Relaxed structures: Ca2MnI6

Sheets with different numbers of (0001) layers were taken from layered Ca2MnI6, stacked as in the bulk. Each sheet stands free in vacuum, and its atoms and in-plane lattice relaxed.

Ca2MnI6 (R-3), spin-polarized, relaxed in rVV10:
{"group": "R-3", "cell": {"a": 7.579, "c": 20.531}, "sites": [["Ca", "6c", 0, 0, 0.3318], ["I", "18f", 0.0037, 0.6874, 0.0852], ["Mn", "3a", 0, 0, 0]]}

A sheet of Ca2MnI6 (R-3), 1 layer, spin-polarized, relaxed in r2SCAN+rVV10:
9
Lattice="7.5512 0 0 -3.7756 6.5395 0 0 0 16.4987" pbc="T T F"
I 2.37 0 6.518
I -1.185 2.053 6.518
I 2.591 4.487 6.518
Mn 0 0 8.249
Ca 3.776 2.18 8.249
Ca 0 4.36 8.249
I 5.181 0 9.98
I 1.185 2.053 9.98
I -2.591 4.487 9.98

A sheet of Ca2MnI6 (R-3), 1 layer, spin-polarized, relaxed in rVV10:
9
Lattice="7.5721 0 0 -3.786 6.5576 0 0 0 16.4987" pbc="T T F"
I 2.38 0 6.494
I -1.19 2.061 6.494
I 2.596 4.497 6.494
Mn 0 0 8.249
Ca 3.786 2.186 8.249
Ca 0 4.372 8.249
I 5.193 0 10.004
I 1.19 2.061 10.004
I -2.596 4.497 10.004

A sheet of Ca2MnI6 (R-3), 2 layers, spin-polarized, relaxed in r2SCAN+rVV10:
18
Lattice="7.5481 0 0 -3.7741 6.5368 0 0 0 23.3395" pbc="T T F"
I 2.369 0.008 6.468
I 6.357 2.048 6.468
I 2.596 4.481 6.468
Mn 0 0 8.199
Ca 3.774 2.179 8.212
Ca 0 4.358 8.187
I 1.175 2.058 9.93
I -2.579 4.49 9.93
I 1.404 6.526 9.93
I 2.599 0.121 13.409
I 6.144 2.19 13.409
I 2.579 4.226 13.409
Ca 0 0 15.128
Mn 3.774 2.179 15.141
Ca 0 4.358 15.153
I 4.966 0.131 16.871
I 1.405 2.171 16.871
I 4.952 4.235 16.871

A sheet of Ca2MnI6 (R-3), 2 layers, spin-polarized, relaxed in rVV10:
18
Lattice="7.5735 0 0 -3.7867 6.5588 0 0 0 23.3395" pbc="T T F"
I 2.379 0.011 6.482
I 6.375 2.055 6.482
I 2.606 4.493 6.482
Mn 0 0 8.239
Ca 3.787 2.186 8.249
Ca 0 4.373 8.216
I 1.179 2.071 9.988
I -2.582 4.503 9.988
I 1.404 6.544 9.988
I 2.608 0.115 13.351
I 6.17 2.201 13.351
I 2.582 4.242 13.351
Ca 0 0 15.091
Mn 3.787 2.186 15.1
Ca 0 4.373 15.123
I 4.985 0.131 16.858
I 1.408 2.176 16.858
I 4.967 4.252 16.858
